Relaxed structures from a DFT study of one H2 molecule on free-standing graphene with a 21.8° tilt boundary of pentagons and heptagons

They can include metastable forms, forms that only their symmetry keeps from distorting, and reference structures, such as a clean host or a free molecule. Many lattices were held, and may come from another functional. Learned potentials proposed many of the starting structures, and made any amorphous part.

A sheet (96 C and 2 H atoms), relaxed in r2SCAN+rVV10:
98
Lattice="13.0581 0 0 0 19.3566 0 0 0 14" pbc="T T F"
C 1.503 0 5.501
C 2.891 0 5.506
C 8.032 0 5.502
C 9.42 0 5.505
C 5.098 0.718 5.504
C 11.627 0.718 5.5
C 3.743 1.105 5.505
C 10.272 1.105 5.502
C 0.949 1.385 5.496
C 7.478 1.385 5.498
C 6.084 1.711 5.498
C 12.613 1.711 5.494
C 3.257 2.376 5.496
C 9.786 2.376 5.495
C 1.842 2.519 5.493
C 8.371 2.519 5.493
C 5.609 3.085 5.491
C 12.139 3.085 5.489
C 4.215 3.413 5.49
C 10.744 3.413 5.489
C 1.383 3.868 5.485
C 7.912 3.868 5.486
C 6.528 4.161 5.485
C 13.057 4.162 5.484
C 3.742 4.738 5.481
C 10.271 4.738 5.481
C 2.319 4.94 5.48
C 8.848 4.94 5.48
C 6.063 5.517 5.477
C 12.592 5.517 5.477
C 4.679 5.81 5.476
C 11.208 5.81 5.475
C 1.846 6.266 5.472
C 8.376 6.266 5.472
C 0.452 6.593 5.471
C 6.981 6.593 5.471
C 4.219 7.159 5.469
C 10.748 7.159 5.469
C 2.804 7.302 5.467
C 9.333 7.302 5.466
C 6.507 7.967 5.466
C 13.036 7.967 5.467
C 5.113 8.293 5.467
C 11.642 8.293 5.467
C 2.318 8.573 5.461
C 8.848 8.573 5.46
C 0.964 8.96 5.462
C 7.493 8.96 5.461
C 3.171 9.678 5.461
C 4.559 9.678 5.465
C 9.7 9.678 5.46
C 11.088 9.678 5.465
C 0.964 10.396 5.464
C 7.493 10.396 5.463
C 2.318 10.783 5.463
C 8.848 10.783 5.462
C 5.113 11.063 5.47
C 11.642 11.063 5.47
C 6.507 11.39 5.47
C 13.036 11.39 5.47
C 2.804 12.055 5.472
C 9.333 12.055 5.471
C 4.219 12.197 5.474
C 10.748 12.197 5.474
C 0.452 12.763 5.477
C 6.981 12.763 5.477
C 1.846 13.091 5.479
C 8.376 13.091 5.478
C 4.679 13.546 5.482
C 11.208 13.546 5.482
C 6.063 13.84 5.484
C 12.592 13.84 5.483
C 2.319 14.417 5.487
C 8.848 14.417 5.487
C 3.742 14.618 5.488
C 10.271 14.618 5.487
C 6.528 15.195 5.491
C 13.057 15.195 5.49
C 1.383 15.488 5.492
C 7.912 15.488 5.492
C 4.215 15.944 5.496
C 10.744 15.944 5.494
C 5.609 16.272 5.497
C 12.139 16.272 5.495
C 1.842 16.837 5.498
C 8.371 16.837 5.498
C 3.257 16.98 5.502
C 9.786 16.98 5.499
C 6.084 17.645 5.501
C 12.613 17.645 5.498
C 0.949 17.971 5.499
C 7.478 17.971 5.501
C 3.743 18.251 5.507
C 10.272 18.251 5.504
C 5.098 18.638 5.506
C 11.627 18.638 5.501
H 12.663 0.223 8.336
H 0.171 19.142 8.54

A sheet (96 C and 2 H atoms), relaxed in r2SCAN+rVV10:
98
Lattice="13.0581 0 0 0 19.3566 0 0 0 14" pbc="T T F"
C 1.504 0 5.54
C 2.892 0 5.545
C 8.033 0 5.541
C 9.421 0 5.544
C 5.099 0.718 5.544
C 11.628 0.719 5.54
C 3.744 1.105 5.545
C 10.273 1.105 5.543
C 0.95 1.386 5.536
C 7.479 1.386 5.539
C 6.085 1.712 5.539
C 12.614 1.712 5.536
C 3.258 2.377 5.538
C 9.787 2.377 5.538
C 1.843 2.52 5.535
C 8.373 2.52 5.536
C 5.611 3.085 5.535
C 12.14 3.085 5.533
C 4.216 3.413 5.534
C 10.745 3.413 5.533
C 1.384 3.869 5.53
C 7.913 3.869 5.531
C 0 4.162 5.528
C 6.529 4.162 5.53
C 3.743 4.739 5.527
C 10.272 4.739 5.527
C 2.32 4.94 5.525
C 8.849 4.94 5.526
C 6.064 5.517 5.523
C 12.593 5.517 5.523
C 4.68 5.81 5.522
C 11.209 5.811 5.522
C 1.847 6.266 5.519
C 8.377 6.266 5.519
C 0.453 6.594 5.518
C 6.982 6.594 5.518
C 4.22 7.159 5.516
C 10.749 7.159 5.516
C 2.805 7.302 5.514
C 9.335 7.302 5.514
C 6.508 7.967 5.513
C 13.037 7.967 5.513
C 5.114 8.293 5.513
C 11.643 8.293 5.513
C 2.32 8.573 5.508
C 8.849 8.573 5.507
C 0.965 8.96 5.508
C 7.494 8.96 5.508
C 3.172 9.679 5.506
C 4.56 9.679 5.51
C 9.701 9.679 5.506
C 11.089 9.679 5.51
C 0.965 10.397 5.508
C 7.494 10.397 5.508
C 2.32 10.784 5.507
C 8.849 10.784 5.507
C 5.114 11.064 5.513
C 11.643 11.064 5.512
C 6.508 11.39 5.513
C 13.037 11.39 5.512
C 2.805 12.055 5.513
C 9.335 12.055 5.513
C 4.22 12.198 5.515
C 10.749 12.198 5.515
C 0.453 12.763 5.517
C 6.982 12.763 5.517
C 1.847 13.091 5.518
C 8.377 13.091 5.518
C 4.68 13.547 5.521
C 11.209 13.547 5.52
C 6.064 13.84 5.523
C 12.593 13.84 5.521
C 2.32 14.417 5.524
C 8.849 14.417 5.525
C 3.743 14.618 5.526
C 10.272 14.618 5.525
C 0 15.195 5.527
C 6.529 15.195 5.529
C 1.384 15.489 5.529
C 7.913 15.489 5.53
C 4.216 15.944 5.533
C 10.745 15.944 5.531
C 5.611 16.272 5.534
C 12.14 16.272 5.531
C 1.843 16.838 5.534
C 8.373 16.838 5.535
C 3.258 16.98 5.538
C 9.787 16.98 5.536
C 6.085 17.645 5.539
C 12.614 17.645 5.535
C 0.95 17.972 5.536
C 7.479 17.972 5.539
C 3.744 18.252 5.544
C 10.273 18.252 5.541
C 5.099 18.639 5.544
C 11.628 18.638 5.539
H 12.647 0.049 8.413
H 0.316 19.274 8.494

A sheet (96 C and 2 H atoms), relaxed in r2SCAN+rVV10:
98
Lattice="13.0581 0 0 0 19.3566 0 0 0 14" pbc="T T F"
H 0.309 19.273 5.526
H 12.645 0.074 5.604
C 1.384 3.869 8.449
C 7.913 3.869 8.447
C 0 4.162 8.447
C 6.529 4.162 8.445
C 3.743 4.739 8.442
C 10.273 4.739 8.442
C 2.32 4.941 8.441
C 8.849 4.941 8.44
C 6.064 5.518 8.437
C 12.593 5.518 8.437
C 4.68 5.811 8.435
C 11.209 5.811 8.435
C 1.848 6.266 8.431
C 8.377 6.266 8.431
C 0.453 6.594 8.43
C 6.982 6.594 8.43
C 4.22 7.16 8.427
C 10.749 7.16 8.427
C 2.805 7.303 8.423
C 9.335 7.303 8.423
C 6.508 7.968 8.423
C 13.037 7.968 8.423
C 5.114 8.294 8.423
C 11.643 8.294 8.423
C 2.32 8.574 8.414
C 8.849 8.574 8.414
C 0.965 8.961 8.416
C 7.494 8.961 8.416
C 3.172 9.679 8.413
C 4.56 9.679 8.419
C 9.701 9.679 8.413
C 11.089 9.679 8.419
C 0.965 10.397 8.416
C 7.494 10.397 8.416
C 2.32 10.784 8.415
C 8.849 10.784 8.415
C 5.114 11.064 8.423
C 11.643 11.064 8.423
C 6.508 11.39 8.423
C 13.037 11.391 8.423
C 2.805 12.056 8.424
C 9.335 12.055 8.424
C 4.22 12.198 8.427
C 10.749 12.198 8.427
C 0.453 12.764 8.431
C 6.982 12.764 8.43
C 1.847 13.092 8.432
C 8.377 13.092 8.432
C 4.68 13.547 8.436
C 11.209 13.547 8.436
C 6.064 13.841 8.438
C 12.593 13.841 8.438
C 2.32 14.418 8.442
C 8.849 14.417 8.442
C 3.743 14.619 8.443
C 10.272 14.619 8.443
C 0 15.196 8.448
C 6.529 15.196 8.446
C 1.384 15.489 8.449
C 7.913 15.489 8.448
C 1.504 0.001 8.468
C 2.892 0.001 8.472
C 8.033 0.001 8.466
C 9.421 0.001 8.474
C 5.099 0.719 8.467
C 11.628 0.719 8.472
C 3.744 1.106 8.469
C 10.273 1.106 8.472
C 0.95 1.386 8.464
C 7.479 1.386 8.46
C 6.085 1.712 8.46
C 12.614 1.712 8.464
C 3.258 2.377 8.46
C 9.787 2.377 8.461
C 1.843 2.52 8.458
C 8.373 2.52 8.456
C 5.611 3.086 8.453
C 12.14 3.086 8.455
C 4.216 3.413 8.452
C 10.745 3.413 8.453
C 4.216 15.945 8.452
C 10.745 15.945 8.454
C 5.611 16.272 8.453
C 12.14 16.272 8.456
C 1.843 16.838 8.458
C 8.372 16.838 8.457
C 3.258 16.981 8.461
C 9.787 16.981 8.462
C 6.085 17.646 8.46
C 12.614 17.646 8.465
C 0.95 17.972 8.464
C 7.479 17.972 8.461
C 3.744 18.252 8.47
C 10.273 18.252 8.473
C 5.099 18.639 8.467
C 11.628 18.639 8.473
